Relaxed structures: ZrBrCl

One point defect at a time was put into ZrBrCl: Cl vacancy; Br interstitial. The perfect cell has 24 atoms. Its lattice was held, and the atoms relaxed.

A neutral Cl vacancy in ZrBrCl (P4/nmm), 24-atom cell, relaxed in PBE (GPAW):
{"group": "I-4m2", "cell": {"a": 9.266, "c": 12.856}, "sites": [["Br", "2a", 0, 0, 0], ["Br", "2b", 0, 0, 0.5], ["Br", "4f", 0, 0.5, 0.5027], ["Br", "8g", 0.2445, 0.2445, 0], ["Cl", "2c", 0, 0.5, 0.25], ["Cl", "4e", 0, 0, 0.2451], ["Cl", "8h", 0.2465, 0.2535, 0.25], ["Zr", "8i", 0, 0.2442, 0.1272], ["Zr", "8i", 0, 0.3218, 0.6759]]}
